Relaxed structures from a DFT study of an adatom of W on free-standing monolayer 2H-WS2

They can include metastable forms and reference structures, such as a clean host or a free molecule. Learned potentials proposed many of the starting structures, and made any amorphous part.

A slab (S72W37, charge +2), relaxed in r2SCAN+rVV10:
109
Lattice="19.0199 0 0 -9.5099 16.4717 0 0 0 19" pbc="T T F"
S 3.178 1.824 7.185
S 6.349 1.83 7.181
S 9.523 1.828 7.188
S 12.698 1.82 7.213
S -0.02 1.873 7.179
S -1.594 4.57 7.201
S 1.587 4.582 7.181
S 4.76 4.574 7.174
S 7.934 4.57 7.176
S 11.103 4.565 7.188
S 14.271 4.556 7.203
S -3.175 7.317 7.187
S -0.005 7.322 7.178
S 3.17 7.321 7.173
S 6.343 7.316 7.174
S 9.515 7.313 7.18
S 12.68 7.313 7.186
S -4.765 10.067 7.189
S -1.591 10.07 7.181
S 1.582 10.069 7.178
S 4.75 10.06 7.181
S 7.935 10.062 7.185
S 11.08 10.061 7.195
S -6.341 12.812 7.198
S -3.176 12.819 7.189
S 0.001 12.817 7.187
S 3.17 12.822 7.201
S 6.293 12.807 7.179
S 9.536 12.798 7.193
S -7.901 15.541 7.193
S -4.759 15.572 7.195
S -1.578 15.561 7.186
S 1.605 15.56 7.203
S 15.86 1.75 7.295
S 4.829 15.588 7.295
S 7.912 15.564 7.251
W 0.046 0.025 8.719
W 4.765 2.75 8.744
W 7.932 2.745 8.746
W 1.593 2.752 8.745
W 0.002 5.497 8.748
W 3.176 5.493 8.74
W 6.346 5.487 8.738
W 9.513 5.484 8.746
W -1.588 8.239 8.745
W 1.585 8.236 8.739
W 4.755 8.229 8.74
W 7.926 8.225 8.744
W -3.174 10.984 8.748
W -0.004 10.982 8.745
W 3.165 10.976 8.748
W 6.338 10.97 8.745
W 7.926 13.674 8.719
W 3.178 0.017 8.765
W 6.349 0.006 8.752
W 9.514 0.002 8.755
W 12.678 0.003 8.789
W 11.099 2.743 8.762
W 14.261 2.745 8.789
W -1.577 2.758 8.788
W -3.171 5.494 8.761
W 12.68 5.486 8.755
W 11.094 8.225 8.752
W 14.26 8.234 8.751
W 9.499 10.965 8.765
W 12.672 10.98 8.759
W -7.907 13.716 8.774
W -4.759 13.733 8.759
W -1.586 13.731 8.751
W 1.581 13.726 8.761
W 4.747 13.713 8.788
W 6.408 16.432 8.937
S 6.349 1.838 10.312
S 9.508 1.832 10.319
S 12.669 1.836 10.349
S 0.018 1.85 10.319
S 3.185 1.856 10.315
S -1.577 4.604 10.33
S 1.594 4.585 10.308
S 4.762 4.582 10.304
S 7.927 4.574 10.308
S 11.092 4.577 10.319
S 14.262 4.592 10.332
S -3.17 7.33 10.315
S 0.002 7.328 10.307
S 3.17 7.32 10.303
S 6.338 7.311 10.304
S 9.508 7.309 10.312
S 12.68 7.316 10.316
S 7.91 10.04 10.315
S 11.094 10.046 10.319
S -4.755 10.063 10.314
S -1.588 10.068 10.309
S 1.579 10.06 10.307
S 4.751 10.054 10.308
S -6.319 12.799 10.333
S -3.168 12.813 10.314
S -0.008 12.806 10.315
S 3.149 12.79 10.33
S 6.332 12.786 10.319
S -4.738 15.567 10.319
S -1.581 15.559 10.316
S 1.569 15.551 10.332
S 15.852 1.9 10.369
S 9.559 12.791 10.417
S -7.883 15.524 10.417
S 4.695 15.519 10.369
W 8.778 15.063 10.713
S 7.213 15.967 11.827

A slab (S72W37), relaxed in r2SCAN+rVV10:
109
Lattice="19.0199 0 0 -9.5099 16.4717 0 0 0 19" pbc="T T F"
S 0 2.053 7.6
S 9.51 1.866 7.745
S -1.564 15.537 7.726
S 1.565 15.537 7.726
S 3.217 1.8 7.794
S 15.802 1.8 7.795
S 6.357 1.861 7.757
S 12.663 1.861 7.758
S -1.612 4.577 7.806
S 1.612 4.577 7.805
S 4.773 4.604 7.807
S 7.935 4.633 7.802
S 11.085 4.633 7.803
S 14.248 4.604 7.808
S -3.184 7.314 7.826
S 0 7.291 7.812
S 3.184 7.314 7.826
S -1.59 10.027 7.801
S 1.59 10.027 7.801
S -3.162 12.773 7.791
S 0 12.766 7.754
S 3.162 12.773 7.791
S -7.749 15.451 7.833
S -4.705 15.53 7.809
S 4.706 15.53 7.81
S 7.749 15.45 7.834
S 6.369 7.369 7.858
S 9.51 7.393 7.879
S 12.651 7.369 7.858
S -4.773 10.056 7.857
S 4.774 10.056 7.857
S -6.333 12.793 7.907
S 6.334 12.793 7.907
S 7.979 10.148 7.951
S 11.041 10.148 7.951
S 9.51 12.963 8.134
W 0 0.07 8.896
W 6.412 0.009 9.305
W 9.51 0.006 9.287
W 12.609 0.009 9.306
W 1.613 2.7 9.316
W 17.407 2.7 9.316
W 4.783 2.756 9.347
W 7.938 2.769 9.327
W 11.082 2.769 9.327
W 14.237 2.756 9.348
W 0 10.954 9.348
W -1.559 13.711 9.316
W 1.56 13.711 9.316
W 0 5.456 9.366
W 3.18 5.482 9.38
W 6.352 5.51 9.385
W 9.51 5.521 9.391
W 12.668 5.51 9.385
W 15.84 5.482 9.38
W -4.748 8.225 9.412
W -1.581 8.208 9.378
W 1.581 8.208 9.378
W 4.748 8.225 9.411
W -3.144 10.959 9.38
W 3.145 10.959 9.38
W -4.68 13.697 9.402
W 4.68 13.696 9.402
W -6.225 16.465 9.421
W 6.225 16.465 9.422
W 7.929 8.273 9.461
W 11.091 8.273 9.462
W -6.31 10.972 9.468
W 6.31 10.972 9.468
W 9.51 11.066 9.564
W -7.713 13.767 9.639
W 7.713 13.766 9.64
S 0 1.562 10.773
S 3.211 1.849 10.921
S 6.379 1.835 10.887
S 9.51 1.828 10.873
S 12.641 1.835 10.888
S 15.809 1.849 10.922
S -1.583 4.51 10.91
S 1.583 4.51 10.91
S 4.77 4.567 10.933
S 7.932 4.569 10.93
S 11.088 4.569 10.931
S 14.25 4.567 10.934
S 0 7.279 10.938
S -1.56 10.042 10.933
S 1.56 10.042 10.933
S -3.08 12.796 10.932
S 0 12.8 10.89
S 3.08 12.796 10.932
S -4.562 15.572 10.916
S -1.536 15.556 10.865
S 1.536 15.556 10.865
S 4.562 15.571 10.916
S -3.152 7.294 10.956
S 3.152 7.294 10.956
S 6.329 7.314 10.981
S 9.51 7.319 11.002
S 12.691 7.314 10.982
S -4.694 10.036 10.982
S 4.694 10.036 10.982
W 9.51 15.523 11.005
S 7.902 10.086 11.062
S 11.118 10.087 11.062
S -6.146 12.73 11.067
S 6.146 12.73 11.067
S 9.51 12.996 11.2
S -7.254 15.4 11.399
S 7.253 15.4 11.4

A slab (S72W37, net moment 6 μB), relaxed in r2SCAN+rVV10:
109
Lattice="19.0199 0 0 -9.5099 16.4717 0 0 0 19" pbc="T T F"
S 0.001 1.81 7.219
S 3.167 1.828 7.176
S 6.337 1.83 7.157
S 9.51 1.83 7.151
S 12.683 1.83 7.157
S 15.854 1.828 7.175
S -1.585 4.566 7.168
S 1.586 4.566 7.168
S 4.754 4.572 7.157
S 7.925 4.575 7.15
S 11.096 4.575 7.15
S 14.267 4.572 7.157
S -3.169 7.318 7.152
S 0.001 7.314 7.156
S 3.17 7.318 7.153
S 6.34 7.32 7.151
S 9.51 7.321 7.15
S 12.68 7.32 7.15
S -4.756 10.067 7.152
S -1.585 10.065 7.15
S 1.586 10.065 7.15
S 4.757 10.067 7.153
S 7.927 10.068 7.157
S 11.094 10.068 7.157
S -6.347 12.815 7.167
S -3.175 12.814 7.156
S 0 12.812 7.15
S 3.175 12.814 7.156
S 6.348 12.815 7.167
S 9.51 12.815 7.175
S -7.942 15.566 7.219
S -4.762 15.561 7.168
S -1.587 15.557 7.153
S 1.587 15.557 7.152
S 4.763 15.561 7.167
S 7.943 15.566 7.219
W 3.184 0.006 8.747
W 6.345 0 8.722
W 9.51 0 8.714
W 12.676 0 8.721
W 15.837 0.006 8.746
W 4.761 2.748 8.727
W 7.927 2.746 8.715
W 11.094 2.746 8.715
W 14.259 2.748 8.726
W 1.598 2.753 8.747
W 17.423 2.753 8.746
W -3.173 5.494 8.721
W 0 5.491 8.727
W 3.173 5.494 8.722
W 6.342 5.491 8.715
W 9.51 5.49 8.712
W 12.679 5.491 8.714
W -4.755 8.235 8.714
W -1.585 8.236 8.714
W 1.586 8.236 8.715
W 4.756 8.235 8.714
W 7.925 8.234 8.715
W 11.096 8.234 8.714
W -6.338 10.976 8.721
W -3.169 10.98 8.714
W 0 10.981 8.712
W 3.17 10.98 8.715
W 6.339 10.976 8.721
W 9.51 10.974 8.726
W -4.754 13.726 8.727
W -1.584 13.726 8.714
W 1.585 13.726 8.714
W 4.755 13.726 8.727
W 7.924 13.711 8.746
W 11.097 13.711 8.746
W 0 -0.001 8.792
S 3.189 1.84 10.307
S 6.35 1.832 10.284
S 9.51 1.83 10.277
S 12.671 1.832 10.284
S 15.832 1.84 10.306
S -1.593 4.596 10.296
S 1.593 4.596 10.296
S 4.762 4.582 10.284
S 7.928 4.576 10.276
S 11.093 4.576 10.276
S 14.258 4.582 10.283
S -3.171 7.326 10.279
S 0 7.327 10.281
S 3.172 7.326 10.28
S 6.341 7.32 10.277
S 9.51 7.318 10.276
S 12.68 7.32 10.277
S -4.75 10.061 10.279
S -1.583 10.066 10.276
S 1.584 10.066 10.276
S 4.751 10.062 10.279
S 7.923 10.056 10.284
S 11.098 10.056 10.284
S -6.325 12.793 10.296
S -3.164 12.807 10.28
S 0 12.809 10.276
S 3.165 12.807 10.28
S 6.326 12.794 10.296
S 9.51 12.79 10.306
S -4.732 15.552 10.296
S -1.579 15.554 10.279
S 1.58 15.554 10.279
S 4.733 15.552 10.295
S 0 1.91 10.374
S -7.855 15.516 10.374
S 7.855 15.516 10.373
W 0 -0.001 11.85

A slab (S72W37, net moment 2 μB), relaxed in r2SCAN+rVV10:
109
Lattice="19.0199 0 0 -9.5099 16.4717 0 0 0 19" pbc="T T F"
S 0.001 2.027 7.589
S 6.35 1.857 7.722
S 9.51 1.86 7.709
S 12.671 1.857 7.722
S -3.165 12.779 7.749
S 0.001 12.773 7.719
S 3.166 12.779 7.749
S -1.568 15.539 7.692
S 1.569 15.539 7.692
S 3.205 1.795 7.767
S 15.816 1.794 7.767
S -1.607 4.574 7.771
S 1.608 4.574 7.771
S 4.767 4.595 7.768
S 7.933 4.623 7.758
S 11.088 4.623 7.758
S 14.254 4.595 7.768
S -3.181 7.314 7.782
S 0.001 7.293 7.772
S 3.182 7.314 7.782
S 6.364 7.36 7.805
S 9.511 7.38 7.82
S 12.657 7.36 7.805
S -1.588 10.032 7.759
S 1.589 10.032 7.759
S -4.769 10.059 7.802
S 4.77 10.059 7.802
S -6.334 12.798 7.838
S 6.335 12.798 7.838
S -7.781 15.471 7.772
S -4.723 15.539 7.773
S 4.724 15.539 7.773
S 7.782 15.471 7.772
S 7.971 10.132 7.876
S 11.05 10.132 7.876
S 9.51 12.925 8.01
W 0.001 0.059 8.918
W 6.402 0.008 9.27
W 9.51 0.004 9.253
W 12.619 0.008 9.27
W 1.611 2.705 9.291
W 17.41 2.705 9.291
W 4.777 2.751 9.313
W 7.936 2.765 9.289
W 11.085 2.765 9.289
W 14.244 2.751 9.314
W 0.001 5.462 9.33
W 3.18 5.484 9.34
W 6.35 5.506 9.339
W 9.51 5.516 9.341
W 12.671 5.506 9.339
W 15.841 5.484 9.34
W -1.581 8.213 9.335
W 1.583 8.213 9.335
W -3.149 10.963 9.333
W 0.001 10.958 9.308
W 3.15 10.963 9.333
W -1.565 13.713 9.279
W 1.566 13.713 9.279
W -4.75 8.229 9.36
W 4.751 8.229 9.36
W 7.929 8.267 9.399
W 11.092 8.267 9.399
W -6.317 10.978 9.401
W 6.318 10.978 9.4
W -4.697 13.703 9.351
W 4.698 13.703 9.351
W -6.256 16.452 9.391
W 6.257 16.452 9.391
W 9.51 11.052 9.482
W -7.768 13.757 9.511
W 7.77 13.757 9.511
S 0.001 1.627 10.774
S 9.51 1.827 10.836
S -1.542 15.555 10.83
S 1.543 15.555 10.83
S 3.205 1.843 10.889
S 6.376 1.832 10.852
S 12.645 1.832 10.852
S 15.816 1.843 10.889
S -1.586 4.523 10.877
S 1.587 4.524 10.877
S 4.77 4.568 10.893
S 7.932 4.57 10.886
S 11.089 4.57 10.886
S 14.251 4.568 10.893
S -3.158 7.302 10.911
S 0.001 7.288 10.897
S 3.159 7.302 10.91
S 6.334 7.316 10.928
S 9.51 7.32 10.943
S 12.687 7.316 10.928
S -4.709 10.047 10.927
S -1.565 10.048 10.89
S 1.566 10.048 10.89
S 4.71 10.047 10.927
S -3.099 12.798 10.887
S 0.001 12.803 10.852
S 3.1 12.798 10.887
S -4.58 15.566 10.875
S 4.581 15.566 10.875
S 7.908 10.085 10.991
S 11.113 10.085 10.991
S -6.199 12.753 10.989
S 6.2 12.753 10.989
S 9.51 12.982 11.092
W 9.51 15.628 11.089
S -7.27 15.392 11.411
S 7.271 15.391 11.411

A slab (S72W37, net moment 4 μB), relaxed in r2SCAN+rVV10:
109
Lattice="19.0199 0 0 -9.5099 16.4717 0 0 0 19" pbc="T T F"
S 3.179 1.835 7.33
S 6.351 1.834 7.322
S 9.525 1.834 7.332
S 1.585 4.583 7.335
S 4.764 4.582 7.322
S 7.938 4.583 7.328
S 11.107 4.578 7.348
S -0.009 7.314 7.338
S 3.171 7.327 7.323
S 6.351 7.331 7.332
S 9.519 7.329 7.348
S -1.594 10.06 7.337
S 1.582 10.066 7.33
S 4.757 10.073 7.339
S -3.179 12.806 7.338
S -0.001 12.807 7.33
S -4.748 15.551 7.335
S -1.579 15.553 7.323
S 1.593 15.554 7.339
S -0.008 1.849 7.382
S 12.7 1.832 7.367
S 15.856 1.788 7.433
S -1.597 4.556 7.373
S 14.272 4.558 7.375
S -3.177 7.312 7.354
S 12.68 7.32 7.358
S -4.766 10.063 7.354
S 7.937 10.081 7.367
S 11.083 10.08 7.375
S -6.362 12.81 7.373
S 3.181 12.817 7.354
S 6.356 12.833 7.412
S 9.477 12.836 7.433
S -7.912 15.539 7.382
S 4.783 15.559 7.412
S 7.947 15.569 7.53
W 0.083 0.047 8.947
W 3.206 0.016 8.906
W 6.354 0.002 8.887
W 9.508 -0.001 8.891
W 12.659 -0.001 8.925
W 7.933 2.749 8.887
W 11.097 2.747 8.911
W 1.617 2.767 8.906
W 4.77 2.753 8.888
W -3.172 5.494 8.931
W 0.003 5.493 8.911
W 3.18 5.5 8.887
W 6.348 5.495 8.887
W 9.514 5.492 8.903
W 12.681 5.49 8.922
W -4.755 8.235 8.918
W -1.587 8.235 8.905
W 1.583 8.235 8.891
W 4.754 8.234 8.891
W 7.928 8.235 8.911
W 11.096 8.236 8.922
W -6.338 10.977 8.931
W -3.171 10.979 8.905
W -0.005 10.978 8.894
W 3.161 10.975 8.902
W 6.329 10.962 8.925
W -4.751 13.727 8.911
W -1.586 13.724 8.891
W 1.576 13.721 8.902
W 14.264 2.741 8.959
W 17.425 2.749 8.961
W 9.507 10.981 8.959
W 4.737 13.715 8.957
W 7.901 13.711 9.043
W 11.094 13.715 8.961
W 6.315 16.457 9.043
S 6.354 1.835 10.448
S 4.767 4.584 10.448
S 3.205 1.85 10.466
S 9.503 1.828 10.458
S 12.656 1.83 10.494
S 0.041 1.923 10.538
S -1.579 4.603 10.495
S 1.61 4.601 10.463
S 7.925 4.575 10.455
S 11.088 4.576 10.475
S 14.26 4.588 10.499
S -3.166 7.331 10.482
S 0.005 7.327 10.464
S 3.171 7.323 10.453
S 6.336 7.315 10.458
S 9.507 7.314 10.475
S 12.681 7.321 10.484
S 4.733 10.043 10.469
S 7.913 10.045 10.494
S -4.744 10.063 10.482
S -1.583 10.067 10.464
S 1.575 10.059 10.458
S 11.104 10.054 10.499
S 6.28 12.732 10.527
S -6.312 12.802 10.495
S -3.161 12.812 10.464
S -0.011 12.805 10.458
S 3.134 12.79 10.484
S -7.823 15.545 10.538
S 1.555 15.548 10.469
S 4.657 15.543 10.527
S -4.72 15.564 10.463
S -1.582 15.556 10.453
S 15.843 1.851 10.554
S 9.525 12.794 10.554
S 7.5 15.31 10.932
W 9.308 16.354 11.678

A slab (S72W37, charge +1, net moment 1 μB), relaxed in r2SCAN+rVV10:
109
Lattice="19.0199 0 0 -9.5099 16.4717 0 0 0 19" pbc="T T F"
S 0 2.008 7.604
S 6.355 1.861 7.723
S 9.51 1.864 7.709
S 12.666 1.862 7.723
S 0 12.77 7.721
S -1.566 15.539 7.691
S 1.566 15.539 7.691
S 3.211 1.802 7.768
S 15.809 1.802 7.768
S -1.606 4.565 7.783
S 1.607 4.565 7.784
S 4.769 4.599 7.776
S 7.934 4.629 7.764
S 11.087 4.629 7.764
S 14.252 4.599 7.775
S -3.182 7.31 7.793
S 0.001 7.286 7.783
S 3.183 7.31 7.793
S 6.366 7.363 7.817
S 9.51 7.385 7.834
S 12.654 7.363 7.817
S -1.59 10.029 7.767
S 1.591 10.029 7.767
S -4.775 10.058 7.815
S 4.776 10.059 7.816
S -3.167 12.777 7.753
S 3.167 12.777 7.754
S -7.76 15.46 7.78
S -4.713 15.538 7.772
S 4.713 15.538 7.772
S 7.76 15.46 7.78
S 7.978 10.138 7.898
S 11.042 10.138 7.898
S -6.343 12.802 7.862
S 6.344 12.802 7.863
S 9.51 12.934 8.055
W 0 0.029 8.905
W 6.408 0.011 9.27
W 9.51 0.007 9.252
W 12.612 0.012 9.27
W 1.617 2.694 9.306
W 17.404 2.694 9.306
W 4.783 2.753 9.318
W 7.938 2.768 9.291
W 11.082 2.768 9.291
W 14.237 2.753 9.318
W 0 5.453 9.343
W 6.352 5.508 9.348
W 12.668 5.508 9.348
W -1.582 8.21 9.345
W 1.583 8.21 9.345
W -3.15 10.963 9.341
W 0 10.957 9.314
W 3.151 10.963 9.342
W -1.564 13.714 9.281
W 1.564 13.714 9.281
W 3.179 5.478 9.351
W 9.51 5.518 9.351
W 15.842 5.478 9.351
W -4.751 8.227 9.373
W 4.752 8.227 9.373
W 7.93 8.268 9.417
W 11.09 8.268 9.417
W -6.322 10.975 9.419
W 6.323 10.976 9.419
W -4.692 13.707 9.358
W 4.693 13.707 9.359
W -6.242 16.462 9.386
W 6.242 16.463 9.386
W 9.51 11.052 9.512
W -7.761 13.779 9.559
W 7.762 13.78 9.559
S 0 1.578 10.772
S 9.51 1.828 10.839
S -1.538 15.557 10.831
S 1.539 15.557 10.831
S 3.217 1.844 10.896
S 6.382 1.834 10.856
S 12.638 1.834 10.856
S 15.803 1.844 10.896
S -1.585 4.515 10.89
S 1.586 4.514 10.89
S 4.773 4.567 10.902
S 7.933 4.569 10.894
S 11.087 4.569 10.894
S 14.247 4.568 10.902
S -3.157 7.298 10.921
S 0 7.284 10.908
S 3.157 7.298 10.922
S 6.332 7.314 10.942
S 12.688 7.314 10.942
S -4.705 10.044 10.94
S -1.564 10.047 10.897
S 1.565 10.047 10.898
S 4.706 10.044 10.94
S -3.094 12.801 10.893
S 0 12.804 10.855
S 3.094 12.801 10.893
S -4.569 15.572 10.878
S 4.569 15.572 10.878
S 9.51 7.317 10.959
S 7.906 10.083 11.014
S 11.115 10.083 11.014
S -6.186 12.749 11.003
S 6.187 12.749 11.003
W 9.51 15.554 11.062
S 9.511 12.99 11.155
S -7.254 15.407 11.395
S 7.255 15.408 11.396

A slab (S72W37, charge +1, net moment 5 μB), relaxed in r2SCAN+rVV10:
109
Lattice="19.0199 0 0 -9.5099 16.4717 0 0 0 19" pbc="T T F"
S 6.337 1.832 7.237
S 9.51 1.832 7.227
S 12.684 1.832 7.237
S 4.756 4.571 7.237
S 7.925 4.575 7.227
S 11.095 4.575 7.227
S 14.265 4.571 7.237
S -3.17 7.318 7.229
S 0 7.312 7.234
S 3.171 7.318 7.229
S 6.342 7.32 7.227
S 9.51 7.321 7.227
S 12.679 7.32 7.227
S -4.757 10.066 7.229
S -1.586 10.065 7.225
S 1.587 10.065 7.225
S 4.758 10.066 7.229
S 7.929 10.068 7.237
S 11.092 10.068 7.237
S -3.177 12.815 7.234
S 0 12.813 7.225
S 3.177 12.815 7.234
S -1.587 15.558 7.229
S 1.587 15.558 7.229
S 0 1.809 7.317
S 3.169 1.829 7.261
S 15.851 1.829 7.261
S -1.585 4.565 7.251
S 1.586 4.565 7.251
S -6.349 12.815 7.251
S 6.35 12.815 7.251
S 9.51 12.813 7.261
S -7.942 15.567 7.317
S -4.763 15.562 7.251
S 4.764 15.562 7.251
S 7.943 15.567 7.317
W 3.192 0.013 8.837
W 6.348 0.002 8.801
W 9.51 0.001 8.79
W 12.672 0.002 8.801
W 15.829 0.013 8.836
W 4.764 2.75 8.813
W 7.928 2.747 8.793
W 11.092 2.747 8.793
W 14.257 2.75 8.812
W 1.608 2.756 8.837
W 17.412 2.756 8.836
W 0 5.492 8.81
W 3.176 5.496 8.801
W 6.344 5.492 8.793
W 9.51 5.49 8.79
W 12.677 5.492 8.793
W 15.845 5.496 8.801
W -4.756 8.235 8.79
W -1.586 8.236 8.791
W 1.586 8.236 8.791
W 4.757 8.235 8.79
W 7.926 8.232 8.793
W 11.095 8.232 8.793
W -3.169 10.98 8.791
W 0 10.981 8.787
W 3.17 10.98 8.791
W 6.338 10.973 8.801
W 9.51 10.971 8.812
W 12.682 10.973 8.801
W -4.753 13.725 8.81
W -1.583 13.727 8.791
W 1.584 13.727 8.791
W 4.754 13.725 8.81
W 7.927 13.701 8.836
W 11.094 13.701 8.836
W 0.001 0 8.89
S 3.196 1.845 10.396
S 6.356 1.833 10.365
S 9.51 1.831 10.355
S 12.664 1.833 10.365
S 15.825 1.845 10.395
S -1.598 4.607 10.378
S 1.599 4.607 10.379
S 4.766 4.587 10.365
S 7.929 4.577 10.355
S 11.091 4.577 10.355
S 14.255 4.587 10.365
S -3.172 7.33 10.357
S 0 7.331 10.359
S 3.173 7.33 10.357
S 6.341 7.32 10.355
S 9.51 7.316 10.355
S 12.68 7.32 10.355
S -4.748 10.059 10.357
S -1.583 10.067 10.352
S 1.583 10.067 10.352
S 4.749 10.059 10.357
S 7.92 10.05 10.365
S 11.1 10.05 10.365
S -6.319 12.784 10.378
S -3.16 12.806 10.359
S 0 12.809 10.352
S 3.161 12.806 10.359
S 6.32 12.784 10.378
S 9.51 12.782 10.395
S -4.721 15.552 10.379
S -1.575 15.554 10.357
S 1.576 15.554 10.357
S 4.722 15.552 10.378
S 0 1.949 10.46
S -7.822 15.497 10.46
S 7.824 15.498 10.459
W 0.004 0.001 11.775

A slab (S72W37, charge +1, net moment 3 μB), relaxed in r2SCAN+rVV10:
109
Lattice="19.0199 0 0 -9.5099 16.4717 0 0 0 19" pbc="T T F"
S 3.177 1.833 7.381
S 6.348 1.834 7.361
S 9.523 1.834 7.366
S 12.698 1.834 7.407
S -0.01 1.858 7.435
S -1.597 4.554 7.422
S 1.586 4.58 7.383
S 4.763 4.58 7.361
S 7.937 4.582 7.362
S 11.105 4.577 7.381
S 14.269 4.561 7.411
S -3.176 7.312 7.391
S -0.008 7.311 7.379
S 3.171 7.327 7.361
S 6.351 7.329 7.366
S 9.517 7.328 7.381
S 12.679 7.32 7.391
S -4.765 10.064 7.39
S -1.593 10.061 7.374
S 1.584 10.066 7.368
S 4.761 10.074 7.378
S 7.938 10.079 7.407
S 11.085 10.076 7.41
S -6.364 12.81 7.421
S -3.181 12.808 7.378
S 0.001 12.809 7.368
S 3.184 12.819 7.396
S -7.905 15.534 7.435
S -4.75 15.554 7.383
S -1.578 15.554 7.361
S 1.595 15.556 7.378
S 15.851 1.792 7.477
S 6.359 12.832 7.455
S 9.478 12.83 7.477
S 4.783 15.561 7.455
S 7.968 15.581 7.642
W 6.358 0.005 8.928
W 9.509 0.002 8.929
W 11.093 2.749 8.947
W 4.772 2.755 8.933
W 7.933 2.75 8.924
W 3.184 5.503 8.928
W 6.349 5.494 8.924
W 9.513 5.492 8.937
W -1.587 8.235 8.943
W 1.585 8.235 8.93
W 4.756 8.233 8.929
W 7.928 8.231 8.947
W -3.171 10.978 8.943
W -0.003 10.978 8.931
W 3.163 10.974 8.941
W -1.585 13.725 8.93
W 1.576 13.723 8.941
W 3.209 0.015 8.964
W 12.658 0.001 8.968
W 0.143 0.082 9.019
W 1.618 2.77 8.964
W 14.258 2.75 8.999
W 17.415 2.753 9.016
W 0.003 5.494 8.957
W 12.678 5.491 8.957
W 15.843 5.497 8.971
W -4.756 8.235 8.954
W 11.095 8.233 8.957
W 6.331 10.961 8.968
W 9.511 10.972 8.999
W 12.683 10.971 8.971
W -4.75 13.726 8.956
W 4.739 13.716 9
W 11.092 13.704 9.015
W 15.797 0.002 9.094
W 7.901 13.679 9.094
S 6.359 1.837 10.49
S 9.502 1.83 10.496
S 12.648 1.836 10.534
S 3.214 1.855 10.518
S -1.587 4.616 10.542
S 1.617 4.614 10.51
S 4.771 4.588 10.49
S 7.926 4.575 10.491
S 11.085 4.577 10.511
S 14.252 4.596 10.54
S -3.168 7.335 10.52
S 0.006 7.332 10.506
S 3.174 7.327 10.492
S 6.337 7.313 10.496
S 9.507 7.31 10.511
S 12.68 7.32 10.519
S 4.733 10.039 10.509
S 7.915 10.035 10.534
S 11.107 10.044 10.54
S -4.741 10.06 10.52
S -1.582 10.067 10.502
S 1.576 10.059 10.497
S -6.305 12.788 10.542
S -3.157 12.809 10.505
S -0.01 12.806 10.497
S 3.132 12.789 10.523
S -4.705 15.564 10.51
S -1.577 15.556 10.492
S 1.552 15.55 10.509
S 15.823 1.859 10.603
S 0.03 1.975 10.611
S 6.271 12.721 10.58
S 9.522 12.773 10.603
S -7.784 15.509 10.61
S 4.643 15.541 10.58
S 7.477 15.297 10.956
W 9.298 16.348 11.639

A slab (S72W37, charge +1, net moment 1 μB), relaxed in HSE06:
109
Lattice="18.9535 0 0 -9.4768 16.4142 0 0 0 19" pbc="T T F"
S 0 2.002 7.614
S 6.331 1.858 7.725
S 9.477 1.86 7.71
S 12.622 1.858 7.725
S 0 12.727 7.722
S -1.561 15.487 7.692
S 1.561 15.487 7.692
S 3.198 1.799 7.774
S 15.755 1.799 7.774
S -1.6 4.55 7.788
S 1.6 4.55 7.788
S 4.752 4.586 7.778
S 7.906 4.615 7.765
S 11.048 4.615 7.765
S 14.202 4.586 7.778
S -3.171 7.286 7.794
S 0 7.262 7.786
S 3.171 7.286 7.795
S 6.344 7.34 7.819
S 12.609 7.34 7.819
S 9.477 7.362 7.835
S -4.759 10.025 7.816
S -1.585 9.995 7.768
S 1.585 9.995 7.768
S 4.759 10.025 7.817
S -3.156 12.734 7.754
S 3.157 12.734 7.755
S -7.73 15.404 7.787
S 7.73 15.404 7.787
S -4.699 15.486 7.775
S 4.7 15.486 7.776
S 7.952 10.105 7.901
S 11.002 10.105 7.901
S -6.323 12.76 7.868
S 6.323 12.76 7.868
S 9.477 12.892 8.061
W 0 0.025 8.918
W 9.477 0.008 9.249
W 6.385 0.013 9.267
W 12.569 0.013 9.267
W 1.612 2.689 9.309
W 4.767 2.746 9.317
W 14.187 2.746 9.317
W 17.342 2.689 9.309
W 7.91 2.76 9.288
W 11.044 2.76 9.288
W 0 5.436 9.343
W 3.167 5.461 9.349
W 6.33 5.49 9.345
W 9.477 5.501 9.348
W 12.624 5.49 9.345
W 15.786 5.462 9.349
W -1.577 8.183 9.342
W 1.577 8.183 9.342
W -3.139 10.927 9.338
W 0 10.92 9.31
W 3.139 10.927 9.338
W -1.559 13.668 9.277
W 1.559 13.668 9.277
W -4.734 8.2 9.369
W 4.735 8.2 9.369
W 7.902 8.241 9.414
W 11.051 8.241 9.414
W -6.299 10.939 9.417
W 6.3 10.939 9.417
W -4.674 13.66 9.356
W 4.674 13.66 9.357
W -6.219 16.409 9.388
W 6.219 16.409 9.387
W 9.477 11.014 9.513
W -7.736 13.731 9.558
W 7.736 13.731 9.559
S 0 1.578 10.769
S 6.361 1.828 10.849
S 9.477 1.822 10.83
S 12.593 1.828 10.849
S 0 12.761 10.846
S -1.533 15.505 10.823
S 1.533 15.505 10.823
S 3.208 1.842 10.892
S 15.746 1.843 10.892
S -1.582 4.505 10.886
S 1.582 4.504 10.886
S 4.757 4.554 10.896
S 7.906 4.555 10.886
S 11.048 4.555 10.886
S 14.196 4.554 10.896
S -3.146 7.275 10.914
S 0 7.262 10.901
S 3.146 7.275 10.914
S 6.309 7.29 10.935
S 12.645 7.29 10.934
S -4.688 10.011 10.932
S -1.559 10.015 10.889
S 1.559 10.015 10.889
S 4.688 10.011 10.932
S -3.081 12.757 10.885
S 3.081 12.757 10.885
S -4.551 15.519 10.872
S 4.552 15.519 10.872
S 9.477 7.292 10.952
S 7.875 10.047 11.008
S 11.079 10.047 11.008
S -6.16 12.705 10.997
S 6.16 12.705 10.997
S 9.477 12.943 11.149
W 9.477 15.507 11.073
S -7.22 15.347 11.386
S 7.22 15.348 11.385
